Relaxed surfaces of Pt5Ni26AuBGe29Si2 (Pm)

Miller indices refer to the conventional cell with roughly a = 10.7 Å, b = 6.9 Å, c = 11.8 Å, beta = 89.7°. A slab's termination, or an adsorbate's site, needn't be the most stable one. Unless it was free, the lattice is the bulk crystal's, which may come from another functional.

A (011) slab (2 Au, 2 B, 58 Ge, 52 Ni, 10 Pt and 4 Si atoms), relaxed in r2SCAN with the first 64 atoms held:
128
Lattice="10.7505 0 0 0.0443 13.6482 0 0 0 25.3084" pbc="T T F"
Ge 1.701 5.401 5.914
Ge 6.131 8.936 5.916
Ge 0.953 8.95 5.871
Ge 1.716 12.333 5.927
Ge 0.878 2.081 6.004
Ge 6.186 2.051 6.024
Ge 6.914 5.402 5.985
Ge 6.928 12.36 6.009
Ni 2.566 0.692 6.848
Ni 5.267 10.933 6.84
Ni 0.039 10.966 6.838
Ni 5.261 4.08 6.948
Ni 10.701 4.058 6.907
Ni 2.556 7.492 6.917
Pt 7.873 7.515 6.903
Ni 0.022 0.048 7.048
Ni 7.861 0.712 6.999
Pt 10.706 6.831 6.975
Ni 2.563 10.282 7.033
Ni 2.498 3.43 7.14
Ni 7.835 3.382 7.131
Ni 7.83 10.31 7.089
Ni 5.333 0.043 7.212
Ni 5.313 6.82 7.23
Ge 9.027 12.318 7.546
Ge 9.699 9.018 7.73
Ge 4.224 2.047 7.821
Ge 9.629 2.032 7.802
Ge 4.217 8.843 7.805
Ge 3.624 12.294 7.818
Ge 8.943 5.331 7.85
Ge 3.566 5.442 7.853
Si 6.856 0.295 8.932
Ge 1.581 0.351 8.878
Ge 6.291 3.645 8.948
Ge 1.096 10.493 8.85
Ge 6.16 10.466 8.87
Ge 0.939 3.665 8.954
Ge 1.531 7.042 8.965
Si 6.864 6.954 8.968
Ni 7.922 2.202 9.685
Ni 2.62 2.274 9.719
Ni 5.251 5.635 9.726
Ni 10.611 5.623 9.733
Ni 2.642 9.028 9.721
Pt 7.883 8.966 9.679
Ni 5.312 12.535 9.681
Pt 10.698 12.474 9.717
Ni 5.3 1.638 10.025
Ni 5.258 8.423 10.048
Ni 2.642 11.919 10.046
Ni 10.672 1.701 10.059
Ni 2.564 5.039 10.079
Ni 7.879 5.053 10.071
Au 8.046 11.784 10.126
Pt 10.618 8.671 10.18
Ge 3.593 0.285 10.85
B 9.838 10.591 10.833
Ge 8.95 0.419 10.936
Ge 4.255 3.65 10.902
Ge 9.58 3.662 10.895
Ge 3.614 7.021 10.902
Ge 4.242 10.468 10.906
Ge 8.965 6.961 10.964
Ge 1.548 1.974 11.867
Ge 6.851 1.981 11.87
Ge 0.927 5.336 11.875
Ge 6.266 5.332 11.891
Ge 1.701 8.691 11.923
Ge 6.848 8.679 11.925
Ge 6.157 12.238 11.936
Ge 1.042 12.259 11.9
Ni 5.188 0.578 12.723
Ni 2.578 3.934 12.738
Ni 10.644 7.302 12.739
Ni 10.648 0.566 12.794
Ni 7.899 3.945 12.807
Ni 5.221 7.293 12.751
Pt 10.63 10.183 12.782
Ni 2.616 10.749 12.764
Pt 7.867 10.74 12.857
Ni 2.532 0.021 12.994
Ni 7.85 0.026 13.016
Ni 10.696 3.378 12.969
Ni 7.877 6.735 13.047
Ni 2.53 6.761 13.035
Ni 5.304 3.387 13.08
Ni 5.274 10.207 13.082
Ge 3.606 1.99 13.846
Ge 8.985 2.02 13.758
Ge 4.179 5.348 13.823
Ge 9.589 5.335 13.808
Ge 9.63 12.276 13.759
Ge 3.666 8.746 13.85
Ge 9.014 8.65 13.889
Ge 4.153 12.187 13.853
Ge 6.12 0.144 14.896
Si 6.886 3.65 14.942
Ge 1.027 0.184 14.957
Ge 1.523 3.585 14.981
Ge 0.912 6.979 14.971
Ge 6.263 6.98 14.964
Ge 1.573 10.336 15.007
Si 6.949 10.352 15.068
Ni 5.2 2.231 15.634
Ni 2.652 5.591 15.642
Ni 7.993 5.58 15.576
Ni 5.241 9.013 15.632
Ni 10.547 8.975 15.679
Ni 2.7 12.376 15.713
Ni 5.231 4.919 15.822
Ni 5.257 11.712 15.843
Ni 2.663 1.538 15.917
Pt 10.477 2.067 15.896
Ni 10.576 4.944 15.857
Ni 2.646 8.3 15.861
Ni 7.948 8.351 15.887
Pt 7.981 12.445 15.861
Pt 10.616 11.856 16.017
Au 7.792 1.59 16.153
B 9.642 0.127 16.257
Ge 3.55 3.57 16.741
Ge 9.638 6.944 16.745
Ge 3.597 10.321 16.746
Ge 4.298 0.106 16.815
Ge 4.304 6.925 16.77
Ge 8.873 10.261 16.939
Ge 8.825 3.804 16.961
